Relaxed structures from a DFT study of As on Ga's site in GaAl7N8 (Cm)

They can include metastable forms and reference structures, such as a clean host or a free molecule. Learned potentials proposed many of the starting structures, and made any amorphous part.

A periodic cell (Al28AsGa3N32, charge -4), relaxed in DD-RSH-CAM:
64
Lattice="-5.0094 -6.2314 -5.3961 5.0094 -6.2314 5.3961 -5.0098 -6.2314 5.3975" pbc="T T T"
Al -4.956 -7.799 -2.688
Al -7.497 -9.355 -1.816
N -4.38 -9.355 -1.756
Al -2.505 -9.33 -1.813
N -4.415 -6.221 -1.757
Al -2.513 -6.221 -1.776
N -6.931 -9.33 -0.051
N -6.767 -12.452 0.033
Al -4.715 -12.452 0.024
Al 0.016 -9.455 0.023
Ga -5.021 -9.307 0.038
N -1.924 -9.338 0.012
N -1.978 -6.221 0.025
Ga -0.022 -6.221 -0.012
N -1.924 -3.104 0.012
Al 0.016 -2.987 0.023
N -2.71 -12.452 0.052
N 0.581 -7.8 0.845
N 0.581 -4.642 0.845
Al -7.434 -10.895 0.935
Al -2.558 -10.873 0.921
Al -2.515 -7.783 0.933
N -4.408 -7.738 0.948
Al -2.515 -4.659 0.932
N -4.459 -10.822 1.021
N 0.856 -10.553 1.163
N 0.856 -1.888 1.163
N -1.875 -14.014 2.697
N -1.875 -10.891 2.697
Al 0.053 -10.874 2.708
N -1.812 -7.826 2.674
Al 0.064 -7.813 2.653
N -1.812 -4.616 2.674
Al 0.064 -4.629 2.653
N -6.857 -13.985 2.785
Al -4.996 -14.035 2.764
N -6.857 -10.92 2.785
Al -4.996 -10.869 2.765
Al -5.042 -7.716 2.795
N -4.059 -6.221 3.308
N 0.561 -6.221 3.477
N -4.385 -15.59 3.616
N -4.351 -12.452 3.559
Al -2.459 -12.452 3.578
N -4.385 -9.314 3.616
Al -2.488 -9.317 3.58
N 0.629 -9.318 3.64
Al 2.504 -9.343 3.583
Al -2.283 -6.221 3.608
Al 2.547 -6.221 3.565
N -1.922 -9.343 5.345
N -1.914 -12.452 5.385
Al -0.001 -12.452 5.439
Ga -0.011 -9.366 5.434
Al -2.555 -14.052 6.242
Al -2.555 -10.852 6.242
N 0.601 -10.935 6.344
Al -2.425 -7.778 6.331
Al 2.451 -7.8 6.317
N 0.55 -7.851 6.417
N -1.973 -14.077 7.99
N -1.973 -10.827 7.99
Al -0.033 -10.958 8.191
As -0.421 -12.453 10.238

A periodic cell (Al28AsGa3N32, charge -1, atomic moments summing to 0.6 μB), relaxed in r2SCAN:
64
Lattice="-5.0094 -6.2314 -5.3961 5.0094 -6.2314 5.3961 -5.0098 -6.2314 5.3975" pbc="T T T"
Al -4.98 -7.795 -2.726
N -4.385 -9.355 -1.822
Al -2.494 -9.353 -1.804
N -4.416 -6.234 -1.794
Al -2.514 -6.234 -1.795
Al -2.476 -3.1 -1.793
N -6.954 -9.327 -0.012
Ga -5.021 -9.309 -0.001
N -1.915 -9.347 0.007
N -1.954 -6.228 0.006
N -1.898 -3.104 0.006
Al -7.366 -10.927 0.907
Al -2.599 -10.883 0.9
N 0.772 -10.839 0.94
Al -2.501 -7.789 0.905
N 0.62 -7.846 0.887
N -4.39 -7.731 0.93
Al -2.5 -4.663 0.908
N 0.611 -4.651 0.887
N -4.485 -10.842 0.987
N 0.731 -1.69 0.985
N -6.9 -14.014 2.738
Al -5.022 -14.032 2.728
N -1.883 -14.018 2.687
N -6.898 -10.905 2.744
Al -5.018 -10.886 2.747
N -1.875 -10.909 2.665
Al 0.036 -10.918 2.685
Al -4.974 -7.776 2.716
N -1.885 -7.821 2.682
Al -0.005 -7.817 2.655
N -1.885 -4.641 2.69
Al -0.004 -4.649 2.661
N 0.639 -9.351 3.543
N -4.228 -6.22 3.51
N 0.503 -6.236 3.472
N -4.395 -15.575 3.601
Al -2.499 -15.565 3.587
N -4.369 -12.461 3.551
Al -2.472 -12.464 3.577
Al -2.505 -9.356 3.578
N -4.407 -9.33 3.613
Al -2.343 -6.235 3.61
Al 2.4 -6.219 3.557
As -5.14 -18.392 5.217
Al -5.007 -15.617 5.379
Ga -5.009 -12.474 5.391
N -1.904 -12.463 5.389
Al 0.002 -12.458 5.4
N -1.947 -9.368 5.364
Ga -0.019 -9.383 5.383
Al -4.984 -9.31 5.419
N -1.777 -6.242 5.405
Al 0.262 -6.245 5.4
N 2.357 -6.245 5.388
Al -2.499 -14.018 6.297
N 0.617 -10.95 6.32
Al -2.512 -10.901 6.282
Al -2.441 -7.782 6.298
Al 2.434 -7.815 6.313
N 0.539 -7.868 6.375
N -1.878 -13.994 8.104
N -1.906 -10.912 8.075
Al 0.007 -10.9 8.114
